Relaxed structures: P63/mmc Cd(10-10) on P63/mmc AuSn(10-10)

3 cells of Cd(10-10) on 2 of AuSn(10-10), with [0001] along [0001]; the film is strained by +0.7% and −3.1% in the plane and +2.0% along its normal. The learned potential PET-MAD placed the film on the substrate, for up to three pairs of terminations. DFT then relaxed up to 6 Å on each side of the interface, with the rest of the substrate held and the rest of the film rigid, and the same atoms of each slab alone.

The interface (Au16Cd30Sn16), relaxed in r2SCAN+rVV10:
62
Lattice="0 5.5855 0 -8.6686 0 0 0 0 40.32" pbc="T T F"
Sn -8.649 1.395 6.95
Sn -4.315 1.395 6.95
Au -6.482 2.8 8.092
Au -2.148 2.8 8.092
Au -6.484 5.575 8.1
Au -2.15 5.575 8.1
Sn -8.65 4.188 9.206
Sn -4.316 4.188 9.206
Sn -6.501 1.397 10.589
Sn -2.167 1.397 10.589
Au -4.334 0 11.747
Au 0 0 11.747
Au -4.334 2.793 11.747
Au 0 2.793 11.747
Sn -6.501 4.189 12.998
Sn -2.167 4.189 12.998
Sn -4.334 1.396 14.249
Sn 0 1.396 14.249
Au -6.541 0.013 15.531
Au -2.128 0.013 15.536
Au -6.516 2.798 15.473
Au -2.152 2.799 15.469
Sn -4.335 4.225 16.615
Sn 0 4.122 16.779
Sn -6.577 1.487 17.996
Sn -2.103 1.486 17.996
Au -4.349 0.112 19.049
Au -4.334 2.876 19.083
Au -8.663 0.011 19.156
Au -0.017 2.765 19.559
Sn -6.433 4.316 20.369
Sn -2.243 4.355 20.351
Cd -4.38 1.831 21.724
Cd -7.305 1.851 21.965
Cd -1.475 1.886 21.978
Cd -0.044 4.704 22.841
Cd -2.961 5 23.037
Cd -5.81 5.058 23.055
Cd -0.054 2.015 24.649
Cd -5.827 2.112 24.595
Cd -2.956 2.073 24.598
Cd -4.384 4.688 25.549
Cd -7.294 4.75 25.526
Cd -1.48 4.759 25.521
Cd -7.279 1.867 27.266
Cd -4.389 1.867 27.266
Cd -1.499 1.867 27.266
Cd -5.834 4.659 28.121
Cd -2.944 4.659 28.121
Cd -0.054 4.659 28.121
Cd -5.835 1.87 30.055
Cd -2.946 1.87 30.055
Cd -0.056 1.87 30.055
Cd -7.279 4.659 30.694
Cd -4.389 4.659 30.694
Cd -1.5 4.659 30.694
Cd -7.277 1.863 32.92
Cd -4.387 1.863 32.92
Cd -1.498 1.863 32.92
Cd -5.827 4.651 33.373
Cd -2.937 4.651 33.373
Cd -0.048 4.651 33.373

The strained slab of P63/mmc Cd(10-10) alone (Cd30), relaxed in r2SCAN+rVV10:
30
Lattice="0 5.5855 0 -8.6686 0 0 0 0 25.6" pbc="T T F"
Cd -7.288 2.575 7.192
Cd -4.4 2.56 7.19
Cd -1.51 2.561 7.186
Cd -5.843 5.303 7.581
Cd -2.954 5.297 7.579
Cd -0.065 5.308 7.582
Cd -5.845 2.054 9.834
Cd -2.955 2.097 9.835
Cd -0.066 2.097 9.835
Cd -7.29 4.864 10.413
Cd -4.4 4.86 10.414
Cd -1.511 4.882 10.412
Cd -7.29 2.062 12.371
Cd -4.401 2.062 12.371
Cd -1.511 2.062 12.371
Cd -5.845 4.855 13.226
Cd -2.956 4.855 13.226
Cd -0.066 4.855 13.226
Cd -5.847 2.066 15.16
Cd -2.958 2.066 15.16
Cd -0.068 2.066 15.16
Cd -7.291 4.855 15.799
Cd -4.401 4.855 15.799
Cd -1.512 4.855 15.799
Cd -7.289 2.059 18.025
Cd -4.399 2.059 18.025
Cd -1.509 2.059 18.025
Cd -5.839 4.847 18.478
Cd -2.949 4.847 18.478
Cd -0.059 4.847 18.478
